Relaxed structures from a DFT study of gaseous IrO2(OH)2; name: dihydroxodioxoiridium

They can include metastable forms and fragments. An ion may have rearranged or come apart. Learned potentials proposed many of the starting structures.

The neutral form of IrO2(OH)2 (2 H, 1 Ir and 4 O atoms, doublet), relaxed in ωB97X-D3(BJ):
7
pbc="F F F"
Ir -0.078 -0.42 -0.529
O 0.125 -2.099 -0.331
O -1.014 0.063 -1.866
O -0.508 0.502 1.084
H -1.39 0.255 1.384
O 1.493 0.591 -0.278
H 1.372 1.107 0.536

The cation of IrO2(OH)2 (2 H, 1 Ir and 4 O atoms, charge +1, singlet), relaxed in ωB97X-D3(BJ):
7
pbc="F F F"
Ir -0.107 -0.416 -0.532
O 0.181 -2.032 -0.289
O -0.981 0.198 -1.802
O -0.541 0.436 1.056
H -1.425 0.201 1.39
O 1.451 0.538 -0.321
H 1.421 1.075 0.499

The anion of IrO2(OH)2 (2 H, 1 Ir and 4 O atoms, charge -1, singlet), relaxed in ωB97X-D3(BJ):
7
pbc="F F F"
Ir 0.002 0.003 0.002
O 0.67 -1.26 0.922
O -0.683 1.239 -0.942
O -1.681 -0.093 1.093
H -2.256 -0.74 0.676
O 1.687 0.103 -1.085
H 2.261 0.748 -0.664
